Relaxed structures from a DFT study of interstitial H in amorphous In-Ga-Zn oxide (In:Ga:Zn = 2:1:2)

They can include metastable forms and reference structures, such as a clean host or a free molecule. Learned potentials proposed many of the starting structures, and made any amorphous part.

A periodic cell (Ga14HIn28O91Zn28, charge +1), relaxed in r2SCAN:
162
Lattice="12.618 0 0 0 12.618 0 0 0 12.618" pbc="T T T"
O 8.605 6.696 0.046
In 1.657 9.33 0.039
O 4.184 10.375 0.032
Zn 5.792 4.266 0.158
Ga 6.859 7.199 0.367
O 4.311 3.152 0.732
O 11.33 5.923 0.723
In 10.616 7.969 0.679
O 9.454 9.883 0.719
O 7.616 3.658 0.776
In 9.489 4.817 0.808
O 2.968 7.888 0.874
O 12.307 12.57 1.002
O 5.605 5.983 1.102
O 12.278 9.33 1.109
Zn 5.213 1.564 1.246
O 1.337 5.18 1.406
O 6.52 8.691 1.374
O 7.088 11.567 1.44
Ga 8.217 0.467 1.553
O 1.642 2.135 1.613
In 10.905 11.193 1.604
Ga 7.853 9.906 1.685
Zn 2.759 3.728 1.757
In 4.256 9.343 1.848
O 2.15 10.445 1.911
In 2.024 0.022 1.998
Zn 12.314 1.674 2.108
O 6.891 1.52 2.298
O 11.223 3.215 2.297
Zn 12.266 4.896 2.316
Zn 2.427 6.583 2.325
O 4.222 0.401 2.473
O 9.675 0.052 2.573
Ga 7.503 3.309 2.682
O 10.289 7.716 2.727
O 8.823 4.923 2.788
In 0.663 9.37 3.009
Zn 5.847 11.899 2.974
O 3.405 4.93 3.167
Zn 5.327 5.622 3.154
O 4.058 7.687 3.302
O 8.518 9.803 3.393
O 0.533 0.475 3.56
O 1.147 7.435 3.587
O 5.148 10.161 3.557
O 11.567 10.548 3.59
Ga 9.699 6.256 3.654
O 6.175 3.94 3.787
Zn 10.397 3.402 4.031
O 11.315 5.418 4.031
O 8.577 2.572 4.145
Zn 4.292 1.232 4.247
Zn 8.808 0.626 4.276
O 6.368 6.801 4.327
In 10.254 9.037 4.349
Ga 5.485 8.461 4.399
O 7.21 12.061 4.537
H 1.611 11.104 4.589
Ga 2.861 4.33 4.822
O 1.525 10.154 4.829
O 3.075 12.35 4.834
Zn 2.946 7.475 4.942
In 11.861 12.283 4.942
Ga 7.832 10.39 4.984
O 1.064 4.493 5.126
In 0.087 6.474 5.229
O 9.235 7.126 5.242
O 3.191 2.585 5.273
In 7.076 3.209 5.602
O 6.85 9.042 5.635
O 10.058 0.355 5.705
O 5.641 1.566 5.66
Zn 2.051 0.938 5.848
Ga 7.495 6.752 5.783
O 11.606 8.335 5.838
In 3.506 10.614 5.813
O 3.581 5.683 5.883
O 4.24 8.668 5.864
O 10.781 3.325 5.957
O 9.397 10.105 6.006
Zn 6.31 12.473 6.238
O 8.107 4.976 6.345
O 1.583 7.514 6.35
O 0.258 1.176 6.448
In 0.154 3.43 6.655
In 0.614 9.36 6.819
O 12.095 11.199 6.831
In 10.069 5.124 7.008
Zn 5.117 5.659 7.03
O 5.108 11.146 7.006
Zn 9.966 1.932 7.087
O 12.14 5.546 7.135
In 4.374 2.47 7.184
Zn 5.662 9.095 7.215
O 8.038 2.186 7.342
O 6.447 7.033 7.285
Zn 9.554 11.653 7.274
O 5.885 3.926 7.379
Zn 2.557 6.233 7.504
In 10.216 8.724 7.567
O 2.262 10.349 7.577
O 7.6 12.016 7.612
O 3.02 0.885 7.665
Ga 12.352 0.081 7.925
O 2.873 3.698 8.144
O 10.571 0.419 8.389
O 10.121 6.807 8.37
Zn 4.418 12.268 8.404
O 0.057 2.785 8.61
O 9.877 3.79 8.649
O 12.213 8.533 8.628
Ga 7.432 1.007 8.685
O 5.536 1.235 8.745
In 7.718 4.002 8.669
Ga 12.19 6.578 8.731
O 4.228 6.256 8.811
O 9.376 10.068 8.853
O 1.429 6.358 9.03
In 1.877 1.953 9.101
O 6.07 9.125 9.083
Zn 7.516 10.593 9.087
In 6.119 7.001 9.445
O 0.881 12.6 9.399
In 2.196 10.692 9.573
O 7.752 5.799 9.742
In 3.508 4.568 9.959
O 8.264 12.596 9.994
O 7.415 2.485 10.094
O 4.068 11.458 10.105
In 11.419 3.395 10.238
Ga 10.059 0.171 10.259
O 11.672 5.649 10.29
Ga 2.18 7.335 10.37
O 3.089 8.887 10.426
In 9.617 6.254 10.53
Zn 12.008 9.073 10.546
In 5.327 2.182 10.669
O 3.169 2.442 10.655
O 5.392 4.275 10.836
O 11.248 1.391 10.95
In 5.174 9.646 10.958
Zn 9.28 9.967 11.138
O 0.778 10.425 11.097
O 7.27 10.375 11.146
O 10.774 11.3 11.097
O 10.346 8.242 11.178
O 2.769 5.87 11.414
O 0.621 3.547 11.45
O 9.733 4.096 11.488
O 5.69 7.548 11.494
O 0.708 7.683 11.515
In 0.023 12.429 11.546
Zn 7.203 12.223 11.744
Zn 8.459 2.609 11.753
Zn 3.855 12.198 11.96
O 5.517 0.65 12.059
In 0.482 5.549 12.075
O 2.085 0.232 12.331
Zn 1.915 2.288 12.26
O 8.607 0.835 12.454
Zn 4.148 6.663 12.52

A periodic cell (Ga14HIn28O91Zn28, charge +1), relaxed in HSE06:
162
Lattice="12.618 0 0 0 12.618 0 0 0 12.618" pbc="T T T"
In 1.517 9.253 0.045
O 4.332 10.404 0.046
Zn 5.78 4.254 0.169
Ga 6.851 7.183 0.332
In 10.671 7.953 0.649
O 11.306 5.898 0.736
O 9.476 9.9 0.74
O 4.308 3.15 0.766
O 7.612 3.651 0.787
In 9.443 4.848 0.782
O 2.949 7.902 0.853
O 12.263 12.551 0.967
O 5.592 5.985 1.077
O 12.26 9.319 1.163
Zn 5.22 1.56 1.261
O 6.557 8.665 1.337
O 1.333 5.172 1.431
O 7.107 11.563 1.424
Ga 8.227 0.456 1.55
O 1.664 2.11 1.619
Ga 7.845 9.895 1.676
In 10.908 11.192 1.66
Zn 2.759 3.725 1.799
In 4.223 9.345 1.814
O 2.138 10.435 1.868
In 2.055 0.01 1.98
Zn 12.345 1.64 2.111
O 6.914 1.516 2.297
Zn 12.254 4.868 2.334
Zn 2.414 6.594 2.332
O 11.281 3.172 2.378
O 4.224 0.402 2.498
O 9.675 0.048 2.577
Ga 7.522 3.301 2.693
O 10.253 7.705 2.677
O 8.855 4.901 2.778
Zn 5.854 11.885 2.949
In 0.695 9.391 3.039
Zn 5.323 5.605 3.149
O 3.396 4.932 3.209
O 4.018 7.715 3.288
O 8.535 9.823 3.361
O 0.557 0.399 3.53
O 5.192 10.132 3.47
Ga 9.707 6.253 3.64
O 1.136 7.453 3.602
O 11.581 10.535 3.601
O 6.204 3.942 3.794
O 11.318 5.438 4.049
Zn 10.401 3.403 4.063
O 8.581 2.566 4.166
Zn 8.803 0.615 4.27
Zn 4.296 1.235 4.278
O 6.326 6.813 4.317
In 10.251 9.022 4.295
Ga 5.459 8.479 4.373
O 7.203 12.052 4.534
H 1.659 11.135 4.586
O 1.537 10.195 4.836
Ga 2.86 4.356 4.874
Zn 2.937 7.5 4.941
Ga 7.834 10.381 4.946
In 11.893 12.275 4.938
O 3.095 12.352 4.892
O 1.067 4.507 5.188
O 9.206 7.176 5.185
O 3.215 2.611 5.303
In 0.084 6.478 5.25
In 7.096 3.219 5.614
O 6.834 9.056 5.599
O 10.086 0.335 5.672
O 5.662 1.577 5.681
Ga 7.487 6.753 5.74
O 11.599 8.339 5.801
O 4.229 8.71 5.848
Zn 2.079 0.977 5.878
O 3.575 5.718 5.915
O 9.403 10.094 5.939
In 3.465 10.631 5.907
O 10.782 3.331 5.998
Zn 6.312 12.462 6.238
O 8.139 4.996 6.271
O 1.566 7.554 6.346
O 0.276 1.209 6.452
In 0.138 3.462 6.699
In 0.579 9.368 6.822
O 12.137 11.226 6.805
Zn 9.96 1.882 7.03
Zn 5.135 5.648 7.028
O 5.105 11.151 7.03
In 10.048 5.101 7.059
In 4.409 2.466 7.202
O 12.105 5.576 7.155
Zn 5.685 9.108 7.193
Zn 9.569 11.618 7.243
O 6.464 7.04 7.257
O 8.058 2.197 7.365
O 5.924 3.926 7.39
Zn 2.596 6.372 7.537
In 10.17 8.677 7.462
O 2.227 10.315 7.624
O 7.616 12.026 7.603
O 3.038 0.894 7.687
Ga 12.386 0.096 7.91
O 2.933 3.671 8.179
O 10.598 0.412 8.349
O 10.087 6.821 8.359
Zn 4.42 12.27 8.434
O 0.088 2.816 8.643
O 12.148 8.576 8.604
Ga 7.446 0.995 8.685
O 9.856 3.821 8.707
In 7.713 3.972 8.727
O 9.428 10.077 8.728
O 5.55 1.228 8.756
O 4.262 6.259 8.796
Ga 12.167 6.619 8.755
O 1.409 6.436 9.023
In 1.898 1.959 9.106
O 6.088 9.13 9.076
Zn 7.584 10.583 9.091
In 6.143 7.02 9.409
O 0.891 12.602 9.396
In 2.188 10.65 9.613
O 7.749 5.8 9.725
In 3.555 4.579 9.948
O 8.289 12.577 9.985
O 7.412 2.449 10.114
O 4.05 11.425 10.109
Ga 10.088 0.126 10.183
In 11.412 3.383 10.261
O 11.642 5.653 10.285
Zn 11.702 9.444 10.34
Ga 2.115 7.325 10.438
In 9.611 6.268 10.511
O 3.055 8.865 10.478
In 5.316 2.164 10.668
O 3.163 2.44 10.67
O 5.406 4.235 10.838
O 11.253 1.334 10.917
In 5.172 9.626 10.946
O 10.791 11.207 10.969
O 0.745 10.414 11.098
O 7.269 10.382 11.135
O 10.305 8.272 11.181
Zn 9.19 9.961 11.316
O 2.788 5.84 11.392
O 0.571 3.53 11.499
O 9.742 4.062 11.511
O 5.693 7.542 11.457
In 0.044 12.431 11.544
O 0.683 7.587 11.608
Zn 7.192 12.234 11.747
Zn 8.469 2.584 11.771
Zn 3.861 12.167 11.966
O 5.508 0.659 12.059
In 0.456 5.512 12.111
O 2.086 0.214 12.341
Zn 1.933 2.292 12.272
O 8.617 0.808 12.456
Zn 4.138 6.686 12.495
O 8.586 6.672 12.605

A periodic cell (Ga14HIn28O91Zn28, charge +1), relaxed in r2SCAN:
162
Lattice="12.618 0 0 0 12.618 0 0 0 12.618" pbc="T T T"
O 8.579 6.72 0.041
O 4.338 10.457 0.043
Zn 5.79 4.312 0.096
In 1.542 9.275 0.158
Ga 6.849 7.237 0.363
O 4.297 3.237 0.71
O 7.593 3.655 0.748
In 10.639 7.951 0.704
O 9.507 9.851 0.722
In 9.432 4.869 0.785
O 11.315 5.896 0.754
O 2.971 7.882 0.871
Zn 5.248 1.666 1.149
O 5.615 6.005 1.107
O 12.396 12.532 1.087
O 12.304 9.285 1.272
O 7.214 11.596 1.319
Ga 8.35 0.504 1.429
O 1.315 5.202 1.441
O 6.528 8.723 1.405
O 1.681 2.144 1.616
In 10.955 11.149 1.624
Ga 7.902 9.917 1.657
Zn 2.751 3.772 1.753
In 4.309 9.348 1.759
In 2.105 0.033 1.995
O 2.207 10.452 1.953
O 6.96 1.483 2.208
Zn 12.383 1.647 2.168
Zn 12.243 4.864 2.333
Zn 2.399 6.627 2.332
O 4.291 0.504 2.381
O 11.281 3.163 2.368
O 9.75 0.082 2.494
Ga 7.549 3.279 2.666
O 10.207 7.68 2.726
O 8.798 4.892 2.773
Zn 6.073 12.171 2.839
Zn 5.369 5.559 3.131
O 3.419 5.011 3.151
In 0.768 9.514 3.226
O 4.07 7.885 3.295
O 8.511 9.84 3.384
O 5.113 10.459 3.42
O 11.517 10.536 3.619
O 0.672 0.525 3.671
Ga 9.67 6.214 3.663
O 1.207 7.493 3.666
O 6.191 3.87 3.757
H 4.356 10.968 3.786
O 8.614 2.527 4.131
Zn 10.447 3.338 4.076
O 11.29 5.402 4.061
Zn 8.966 0.574 4.245
Zn 4.403 1.298 4.167
In 10.216 8.996 4.349
O 6.255 6.752 4.404
Ga 5.392 8.431 4.489
O 7.274 12.12 4.51
O 3.285 12.353 4.707
Ga 2.857 4.382 4.799
Zn 2.861 7.563 4.977
Ga 7.829 10.428 4.978
O 1.054 4.462 5.111
O 1.221 10.348 5.104
In 12.085 12.045 5.068
O 3.192 2.605 5.158
O 9.147 7.107 5.211
Zn 1.916 0.996 5.269
In 0.07 6.447 5.257
O 5.663 1.554 5.636
In 7.102 3.147 5.591
O 6.704 9.167 5.569
O 10.199 0.25 5.666
Ga 7.463 6.646 5.795
O 4.083 8.842 5.829
O 3.555 5.739 5.862
O 11.531 8.264 5.861
O 10.825 3.261 5.992
O 9.34 10.032 6.023
In 3.15 10.788 6.016
Zn 6.256 12.415 6.192
O 8.123 4.917 6.363
O 1.516 7.48 6.422
O 0.354 1.067 6.475
In 0.216 3.366 6.675
In 0.525 9.318 6.892
Zn 9.996 1.8 7.003
In 10.1 5.043 7.034
Zn 5.094 5.624 7.015
O 4.985 11.182 6.983
In 4.323 2.416 7.107
O 11.929 11.129 7.072
O 12.167 5.475 7.167
O 6.403 7.048 7.242
Zn 5.533 9.218 7.186
O 8.092 2.168 7.308
O 5.857 3.886 7.324
Zn 9.645 11.593 7.287
Zn 2.559 6.256 7.529
O 7.614 11.969 7.536
O 3.031 0.822 7.623
In 10.166 8.664 7.582
O 2.156 10.253 7.774
Ga 12.334 0.092 8.009
O 2.844 3.674 8.092
O 10.542 0.454 8.447
O 10.103 6.747 8.357
Zn 4.409 12.282 8.444
Ga 7.451 0.972 8.609
O 0.056 2.694 8.616
In 7.701 4.002 8.631
O 5.565 1.228 8.685
O 9.858 3.836 8.727
Ga 12.212 6.525 8.744
O 12.172 8.453 8.669
O 4.222 6.239 8.793
O 9.37 10.009 8.892
In 1.914 1.879 9.047
O 6.031 9.142 9.037
O 1.45 6.33 9.083
Zn 7.522 10.592 9.06
In 6.105 7.024 9.404
O 0.876 12.589 9.483
O 7.719 5.803 9.718
In 2.172 10.709 9.728
In 3.467 4.555 9.931
O 8.224 12.56 9.945
O 7.425 2.482 10.04
O 4.075 11.465 10.134
In 11.433 3.38 10.239
O 11.684 5.622 10.304
Ga 9.994 0.224 10.352
Ga 2.176 7.335 10.423
In 9.61 6.217 10.489
O 3.082 8.886 10.518
In 5.345 2.193 10.581
O 3.18 2.431 10.616
Zn 12.016 9.007 10.559
O 5.38 4.28 10.787
In 5.187 9.655 10.94
O 11.248 1.411 11.001
Zn 9.309 9.942 11.098
O 7.29 10.343 11.125
O 10.356 8.202 11.197
O 0.714 10.396 11.202
O 10.73 11.352 11.172
O 2.774 5.847 11.429
O 0.635 3.538 11.463
O 9.73 4.129 11.492
O 5.687 7.559 11.485
O 0.689 7.65 11.565
In 0.002 12.443 11.597
Zn 8.433 2.671 11.697
Zn 7.192 12.201 11.715
O 5.555 0.703 12.014
Zn 3.899 12.237 11.977
In 0.467 5.521 12.097
Zn 1.946 2.286 12.248
O 2.112 0.232 12.333
O 8.665 0.87 12.319
Zn 4.15 6.655 12.508

A periodic cell (Ga14HIn28O91Zn28, charge +1), relaxed in HSE06:
162
Lattice="12.618 0 0 0 12.618 0 0 0 12.618" pbc="T T T"
O 8.561 6.731 0.047
O 4.344 10.438 0.031
Zn 5.784 4.309 0.12
In 1.517 9.268 0.169
Ga 6.834 7.248 0.361
O 4.303 3.237 0.747
In 10.635 7.955 0.7
O 9.518 9.864 0.721
O 7.596 3.661 0.767
In 9.4 4.903 0.775
O 11.298 5.902 0.751
O 2.959 7.897 0.871
O 5.603 6.019 1.098
O 12.37 12.515 1.068
Zn 5.24 1.651 1.159
O 12.3 9.274 1.279
O 7.212 11.591 1.325
Ga 8.339 0.496 1.434
O 1.309 5.209 1.434
O 6.532 8.733 1.4
O 1.683 2.132 1.616
Ga 7.908 9.919 1.65
In 10.954 11.142 1.649
Zn 2.744 3.771 1.767
In 4.3 9.355 1.756
O 2.188 10.459 1.942
In 2.106 0.033 1.983
O 6.962 1.481 2.218
Zn 12.394 1.628 2.169
Zn 12.23 4.856 2.323
Zn 2.384 6.629 2.334
O 4.277 0.505 2.403
O 11.316 3.144 2.411
O 9.739 0.065 2.489
Ga 7.557 3.272 2.676
O 10.206 7.686 2.716
O 8.843 4.871 2.776
Zn 6.065 12.156 2.836
Zn 5.36 5.545 3.134
O 3.401 5.011 3.175
In 0.776 9.511 3.226
O 4.063 7.903 3.289
O 8.529 9.844 3.371
O 5.069 10.478 3.405
O 11.528 10.52 3.624
O 0.687 0.491 3.67
Ga 9.683 6.22 3.655
O 1.204 7.499 3.675
O 6.218 3.879 3.77
H 4.322 10.997 3.764
O 8.611 2.519 4.146
Zn 10.434 3.356 4.082
O 11.301 5.42 4.065
Zn 8.953 0.56 4.232
Zn 4.395 1.301 4.194
In 10.217 8.989 4.344
O 6.234 6.741 4.416
Ga 5.374 8.412 4.494
O 7.266 12.103 4.515
O 3.295 12.351 4.75
Ga 2.852 4.386 4.826
Zn 2.848 7.561 4.982
Ga 7.831 10.413 4.957
O 1.242 10.321 5.096
In 12.092 12.035 5.056
O 3.196 2.613 5.178
O 1.057 4.466 5.159
O 9.126 7.124 5.175
Zn 1.923 0.994 5.286
In 0.063 6.446 5.27
O 6.68 9.181 5.54
O 10.206 0.225 5.636
In 7.114 3.151 5.602
O 5.673 1.566 5.654
Ga 7.466 6.635 5.782
O 4.076 8.832 5.835
O 3.559 5.739 5.878
O 11.524 8.264 5.858
O 10.813 3.267 6.012
O 9.331 10.013 6.01
In 3.157 10.768 6.017
Zn 6.25 12.409 6.196
O 8.141 4.921 6.343
O 1.502 7.473 6.427
O 0.352 1.08 6.479
In 0.187 3.372 6.686
Zn 9.993 1.758 6.949
In 0.527 9.31 6.878
Zn 5.105 5.623 7.027
O 11.95 11.122 7.035
O 4.976 11.179 6.994
In 4.341 2.423 7.119
In 10.087 5.032 7.07
O 12.14 5.484 7.168
O 6.421 7.049 7.235
Zn 5.544 9.223 7.178
O 8.113 2.182 7.324
O 5.883 3.886 7.331
Zn 9.641 11.574 7.272
Zn 2.569 6.261 7.537
O 7.615 11.985 7.541
O 3.038 0.853 7.636
In 10.172 8.658 7.57
O 2.13 10.277 7.764
Ga 12.365 0.062 7.988
O 2.898 3.679 8.122
O 10.576 0.442 8.406
O 10.088 6.759 8.351
Zn 4.399 12.292 8.444
Ga 7.457 0.984 8.613
O 0.089 2.754 8.633
O 5.571 1.228 8.697
In 7.694 3.998 8.658
Ga 12.216 6.529 8.741
O 12.166 8.453 8.658
O 9.84 3.891 8.784
O 4.249 6.235 8.8
O 9.377 10.012 8.856
In 1.919 1.897 9.044
O 6.038 9.14 9.035
O 1.449 6.347 9.078
Zn 7.533 10.598 9.054
In 6.118 7.04 9.393
O 0.885 12.589 9.471
O 7.712 5.81 9.716
In 2.176 10.686 9.72
In 3.498 4.56 9.942
O 8.26 12.587 9.936
O 7.412 2.484 10.051
O 4.063 11.452 10.125
Ga 10.039 0.205 10.282
In 11.44 3.383 10.258
O 11.683 5.632 10.3
Ga 2.171 7.332 10.426
In 9.615 6.197 10.462
O 3.092 8.872 10.48
In 5.333 2.182 10.584
O 3.166 2.433 10.622
Zn 12.007 9.008 10.551
O 5.377 4.249 10.81
In 5.189 9.657 10.927
O 11.261 1.396 10.969
Zn 9.312 9.946 11.092
O 7.289 10.367 11.102
O 10.76 11.334 11.104
O 10.348 8.194 11.201
O 0.735 10.385 11.2
O 2.782 5.849 11.417
O 0.6 3.55 11.5
O 9.735 4.136 11.511
O 5.693 7.574 11.474
O 0.691 7.645 11.568
In 0.002 12.425 11.588
Zn 8.439 2.67 11.704
Zn 7.209 12.226 11.699
O 5.54 0.702 12.01
Zn 3.889 12.217 11.968
In 0.45 5.529 12.104
Zn 1.93 2.284 12.247
O 2.101 0.223 12.34
O 8.651 0.877 12.338
Zn 4.145 6.686 12.494

A periodic cell (Ga14HIn28O91Zn28, charge -1), relaxed in r2SCAN:
162
Lattice="12.618 0 0 0 12.618 0 0 0 12.618" pbc="T T T"
Zn 5.819 4.29 0.1
In 1.705 9.397 0.148
Ga 6.861 7.242 0.27
O 4.347 3.176 0.693
O 7.633 3.661 0.714
In 9.449 4.895 0.714
In 10.745 7.972 0.745
O 9.485 9.847 0.719
O 11.35 5.883 0.761
O 12.107 0.001 0.873
O 3.009 7.899 0.878
O 5.657 6.006 1.057
Zn 5.287 1.618 1.208
O 12.373 9.356 1.213
O 6.516 8.726 1.277
O 1.36 5.16 1.438
O 7.143 11.582 1.38
Ga 8.28 0.48 1.464
In 10.92 11.173 1.636
O 1.789 2.028 1.669
Zn 2.794 3.716 1.745
Ga 7.866 9.901 1.667
In 4.311 9.366 1.823
Zn 12.37 1.582 2.024
O 2.245 10.516 2.081
O 6.987 1.553 2.23
Zn 2.444 6.623 2.338
O 11.336 3.142 2.36
Zn 12.295 4.836 2.353
O 9.671 0.04 2.526
O 4.413 0.492 2.532
In 2.265 0.054 2.558
Ga 7.59 3.328 2.658
O 8.806 4.939 2.694
O 10.3 7.685 2.742
Zn 5.984 11.966 2.975
O 3.515 5.004 3.068
Zn 5.423 5.658 3.124
In 0.724 9.515 3.18
O 4.052 7.776 3.308
O 0.399 0.367 3.444
O 8.467 9.74 3.397
O 5.298 10.207 3.431
Ga 9.713 6.196 3.626
O 1.201 7.532 3.61
O 11.446 10.473 3.604
O 6.26 3.952 3.773
O 8.66 2.575 4.127
Zn 10.537 3.285 4.085
O 11.314 5.381 4.061
Zn 8.958 0.622 4.254
Zn 4.429 1.429 4.252
O 6.351 6.89 4.314
Ga 5.425 8.562 4.412
In 10.19 8.964 4.414
O 7.299 12.105 4.533
O 2.997 0.01 4.692
Ga 2.976 4.499 4.76
O 1.195 4.759 5.01
Zn 2.917 7.57 4.971
Ga 7.791 10.383 4.972
In 12.066 12.015 4.984
O 1.147 10.349 5.075
O 3.422 2.801 5.226
In 0.091 6.551 5.201
O 9.199 7.092 5.178
H 0.883 2.328 5.361
O 10.242 0.304 5.627
In 7.168 3.188 5.601
O 5.727 1.598 5.696
O 6.711 9.152 5.681
Ga 7.482 6.74 5.759
O 4.07 8.941 5.763
In 3.12 10.848 5.778
Zn 1.943 1.152 5.861
O 3.686 5.822 5.853
O 11.564 8.269 5.881
O 10.856 3.313 5.997
O 9.301 10.054 6.052
Zn 6.275 12.448 6.182
O 8.144 4.972 6.324
O 1.592 7.489 6.428
O 0.355 0.291 6.605
In 0.299 3.546 6.555
In 0.595 9.288 6.907
O 4.876 11.312 6.856
In 10.112 5.145 6.981
Zn 5.164 5.654 7.044
Zn 9.506 11.771 7.046
O 12.202 5.521 7.118
Zn 10.104 1.992 7.233
In 4.386 2.539 7.169
O 6.462 7.055 7.24
Zn 5.427 9.341 7.163
O 8.112 2.146 7.327
O 5.944 3.93 7.392
O 11.602 10.672 7.432
Zn 2.59 6.174 7.51
O 2.991 0.982 7.603
O 7.571 11.947 7.551
In 10.313 8.863 7.73
O 2.165 10.415 7.662
O 2.845 3.774 8.074
Ga 12.176 12.309 8.109
O 10.443 0.379 8.413
O 10.21 6.802 8.35
Zn 4.325 12.316 8.386
O 0.028 2.77 8.492
Ga 7.413 0.974 8.62
O 9.888 3.787 8.615
O 5.524 1.233 8.701
In 7.734 4.007 8.679
Ga 12.257 6.496 8.739
O 4.282 6.253 8.802
O 12.337 8.391 8.752
O 5.909 9.214 8.996
In 1.8 1.918 9.072
O 1.497 6.241 9.093
Zn 7.472 10.576 9.096
O 9.038 9.5 9.175
In 6.168 7.114 9.354
O 0.807 12.554 9.469
O 7.761 5.84 9.698
In 2.147 10.703 9.659
In 3.52 4.572 9.924
O 8.129 12.501 9.95
O 7.43 2.447 10.052
O 4.034 11.494 10.085
In 11.425 3.388 10.196
Ga 9.905 0.188 10.322
O 11.705 5.602 10.303
Ga 2.19 7.305 10.411
O 3.075 8.867 10.37
In 9.643 6.316 10.46
In 5.317 2.157 10.629
O 3.163 2.464 10.562
Zn 12.119 8.934 10.628
O 5.42 4.237 10.788
O 11.139 1.421 10.894
In 5.095 9.665 10.933
O 10.7 11.292 10.996
Zn 9.288 9.86 11.134
O 7.141 10.33 11.191
O 0.747 10.371 11.18
O 10.468 8.172 11.278
O 9.721 4.123 11.427
O 2.812 5.831 11.439
O 5.67 7.563 11.424
O 0.61 3.493 11.474
In 12.561 12.417 11.508
O 0.776 7.629 11.622
Zn 8.467 2.63 11.71
Zn 7.117 12.169 11.751
Zn 3.751 12.244 11.956
O 1.983 0.275 12.077
O 5.461 0.642 12.051
In 0.502 5.498 12.103
O 8.599 0.814 12.336
Zn 1.899 2.213 12.261
Zn 4.168 6.662 12.517
O 8.59 6.727 12.576
O 4 10.375 12.611

A periodic cell (Ga14HIn28O91Zn28, charge -1), relaxed in HSE06:
162
Lattice="12.618 0 0 0 12.618 0 0 0 12.618" pbc="T T T"
Zn 5.814 4.288 0.128
In 1.684 9.391 0.155
Ga 6.848 7.249 0.26
O 4.355 3.172 0.731
O 7.634 3.673 0.741
In 9.423 4.931 0.719
In 10.738 7.974 0.73
O 9.498 9.856 0.711
O 11.342 5.89 0.756
O 2.991 7.907 0.875
O 12.095 12.601 0.856
O 5.643 6.02 1.047
Zn 5.286 1.601 1.222
O 12.375 9.341 1.217
O 6.519 8.738 1.254
O 1.361 5.161 1.435
O 7.144 11.578 1.377
Ga 8.275 0.472 1.468
Ga 7.873 9.9 1.648
In 10.925 11.168 1.64
O 1.813 1.99 1.677
Zn 2.792 3.706 1.765
In 4.296 9.361 1.808
Zn 12.392 1.553 2.028
O 2.235 10.523 2.082
O 6.998 1.551 2.241
Zn 12.282 4.828 2.337
Zn 2.431 6.624 2.348
O 11.385 3.116 2.404
O 9.664 0.018 2.52
In 2.282 0.044 2.615
O 4.417 0.492 2.57
Ga 7.602 3.318 2.675
O 8.861 4.903 2.712
O 10.3 7.682 2.72
Zn 5.982 11.942 2.969
O 3.497 4.997 3.099
Zn 5.413 5.642 3.128
In 0.729 9.51 3.179
O 4.022 7.788 3.303
O 0.404 0.326 3.449
O 8.476 9.745 3.375
O 5.29 10.187 3.399
Ga 9.725 6.203 3.626
O 1.187 7.536 3.623
O 11.455 10.463 3.6
O 6.286 3.955 3.788
Zn 10.525 3.314 4.089
O 11.321 5.389 4.066
Zn 8.934 0.593 4.234
O 8.664 2.554 4.151
Zn 4.442 1.438 4.287
O 6.319 6.894 4.313
Ga 5.399 8.563 4.401
In 10.192 8.96 4.39
O 7.283 12.079 4.539
O 3.001 0.01 4.724
Ga 2.974 4.501 4.794
Ga 7.789 10.358 4.949
Zn 2.909 7.57 4.982
In 12.073 11.988 4.987
O 1.205 4.771 5.081
O 9.169 7.138 5.124
O 1.15 10.341 5.071
In 0.084 6.545 5.211
O 3.439 2.811 5.256
H 0.892 2.363 5.382
O 10.214 0.25 5.619
In 7.188 3.202 5.62
O 5.748 1.613 5.724
Ga 7.479 6.745 5.731
O 6.686 9.159 5.659
O 4.052 8.96 5.756
In 3.104 10.851 5.801
Zn 1.948 1.163 5.888
O 3.701 5.827 5.866
O 11.56 8.263 5.862
O 10.844 3.3 6.027
O 9.29 10.022 6.03
O 8.177 4.989 6.25
Zn 6.277 12.446 6.19
O 1.581 7.48 6.433
O 0.324 0.324 6.584
In 0.272 3.549 6.58
In 0.594 9.27 6.891
O 4.86 11.323 6.862
Zn 10.084 1.812 7.014
In 10.088 5.113 7.032
O 12.163 5.52 7.121
Zn 5.182 5.655 7.056
Zn 5.424 9.358 7.15
Zn 9.503 11.685 7.084
In 4.406 2.553 7.188
O 6.493 7.044 7.236
O 8.155 2.171 7.354
O 5.983 3.934 7.406
O 11.617 10.664 7.371
Zn 2.594 6.157 7.512
O 2.995 1.01 7.624
O 7.567 11.968 7.563
In 10.323 8.841 7.7
O 2.125 10.431 7.661
O 2.898 3.787 8.097
Ga 12.2 12.28 8.086
O 10.193 6.822 8.345
O 10.468 0.347 8.378
Zn 4.326 12.336 8.392
O 0.068 2.82 8.527
Ga 7.428 0.995 8.627
O 5.535 1.246 8.712
O 9.84 3.945 8.74
In 7.718 4.012 8.741
Ga 12.254 6.497 8.733
O 12.326 8.392 8.736
O 4.303 6.25 8.807
O 5.911 9.211 8.985
In 1.808 1.921 9.091
O 1.491 6.257 9.079
O 9.105 9.627 9.111
Zn 7.463 10.587 9.102
In 6.165 7.129 9.343
O 0.808 12.541 9.447
O 7.74 5.863 9.721
In 2.144 10.689 9.657
In 3.549 4.578 9.934
O 8.159 12.535 9.949
O 7.416 2.45 10.079
O 4.021 11.481 10.072
In 11.426 3.396 10.211
Ga 9.942 0.185 10.263
O 11.713 5.612 10.303
O 3.079 8.857 10.333
In 9.652 6.263 10.431
Ga 2.188 7.303 10.402
In 5.306 2.151 10.64
O 3.161 2.48 10.564
Zn 12.121 8.91 10.621
O 5.418 4.215 10.812
O 11.15 1.421 10.862
In 5.086 9.669 10.919
O 10.727 11.305 10.972
Zn 9.327 9.87 11.092
O 0.757 10.356 11.178
O 7.12 10.358 11.155
O 10.452 8.156 11.264
O 2.817 5.837 11.42
O 5.667 7.582 11.412
O 0.586 3.507 11.507
O 9.736 4.124 11.472
In 12.56 12.41 11.496
O 0.78 7.621 11.618
Zn 8.473 2.634 11.733
Zn 7.128 12.191 11.738
Zn 3.729 12.231 11.941
O 1.964 0.293 12.002
O 5.44 0.641 12.05
In 0.494 5.503 12.11
Zn 1.884 2.214 12.266
O 8.584 0.824 12.355
Zn 4.161 6.689 12.501
O 8.573 6.732 12.584
O 3.985 10.361 12.597
